Relaxed crystal structures

Ca2AgBi (Fm-3m), relaxed in r2SCAN+rVV10:
{"group": "Fm-3m", "cell": {"a": 7.588}, "sites": [["Ca", "8c", 0.25, 0.25, 0.25], ["Ag", "4b", 0.5, 0.5, 0.5], ["Bi", "4a", 0, 0, 0]]}

Ca2AgBiTe4 (Cmmm), relaxed in r2SCAN+rVV10:
{"group": "Cmmm", "cell": {"a": 12.605, "b": 8.798, "c": 4.427}, "sites": [["Bi", "2a", 0, 0, 0], ["Ag", "2b", 0.5, 0, 0], ["Ca", "4f", 0.25, 0.25, 0.5], ["Te", "4g", 0.2512, 0, 0], ["Te", "4j", 0, 0.2595, 0.5]]}

Ca2AgBiTe4 (P2/m), relaxed in r2SCAN+rVV10:
{"group": "P2/m", "cell": {"a": 7.69, "b": 4.45, "c": 7.668, "beta": 109.52}, "sites": [["Bi", "1a", 0, 0, 0], ["Ag", "1e", 0.5, 0.5, 0], ["Ca", "1g", 0.5, 0, 0.5], ["Ca", "1f", 0, 0.5, 0.5], ["Te", "2m", 0.257, 0, 0.7593], ["Te", "2n", 0.2503, 0.5, 0.2441]]}

Ca2Bi2Te5 (P-3m1), relaxed in r2SCAN+rVV10:
{"group": "P-3m1", "cell": {"a": 4.437, "c": 17.869}, "sites": [["Te", "1a", 0, 0, 0], ["Ca", "2d", "1/3", "2/3", 0.1033], ["Te", "2d", "1/3", "2/3", 0.793], ["Bi", "2c", 0, 0, 0.3221], ["Te", "2d", "1/3", "2/3", 0.4157]]}

CaAgBiTe3 (P3m1), relaxed in r2SCAN+rVV10:
{"group": "P3m1", "cell": {"a": 4.465, "c": 10.632}, "sites": [["Ca", "1a", 0, 0, 0], ["Te", "1b", "1/3", "2/3", 0.1638], ["Ag", "1c", "2/3", "1/3", 0.2718], ["Te", "1a", 0, 0, 0.4703], ["Bi", "1b", "1/3", "2/3", 0.6317], ["Te", "1c", "2/3", "1/3", 0.8172]]}

CaBi2Te4 (R-3m), relaxed in r2SCANh:
{"group": "R-3m", "cell": {"a": 4.435, "c": 43.844}, "sites": [["Ca", "3a", 0, 0, 0], ["Bi", "6c", 0, 0, 0.4231], ["Te", "6c", 0, 0, 0.7092], ["Te", "6c", 0, 0, 0.1278]]}

CaAgBiTe3 (P3m1), relaxed in r2SCAN:
{"group": "P3m1", "cell": {"a": 4.504, "c": 10.745}, "sites": [["Ca", "1a", 0, 0, 0], ["Te", "1b", "1/3", "2/3", 0.1636], ["Ag", "1c", "2/3", "1/3", 0.2617], ["Te", "1a", 0, 0, 0.4769], ["Bi", "1b", "1/3", "2/3", 0.6346], ["Te", "1c", "2/3", "1/3", 0.8194]]}

CaAgBiTe3 (R3m), relaxed in r2SCAN+rVV10:
{"group": "R3m", "cell": {"a": 4.514, "c": 32.942}, "sites": [["Ca", "3a", 0, 0, 0], ["Te", "3a", 0, 0, 0.3852], ["Ag", "3a", 0, 0, 0.7475], ["Te", "3a", 0, 0, 0.8324], ["Bi", "3a", 0, 0, 0.2156], ["Te", "3a", 0, 0, 0.6079]]}

Ca3Bi2Te6 (P2/m), relaxed in r2SCAN+rVV10:
{"group": "P2/m", "cell": {"a": 13.46, "b": 4.439, "c": 7.755, "beta": 125.04}, "sites": [["Bi", "2m", 0.3158, 0, -0.0168], ["Ca", "2n", 0.3336, 0.5, 0.5004], ["Ca", "1f", 0, 0.5, 0.5], ["Te", "2n", 0.1647, 0.5, -0.0007], ["Te", "1e", 0.5, 0.5, 0], ["Te", "2m", 0.1679, 0, 0.5052], ["Te", "1g", 0.5, 0, 0.5]]}
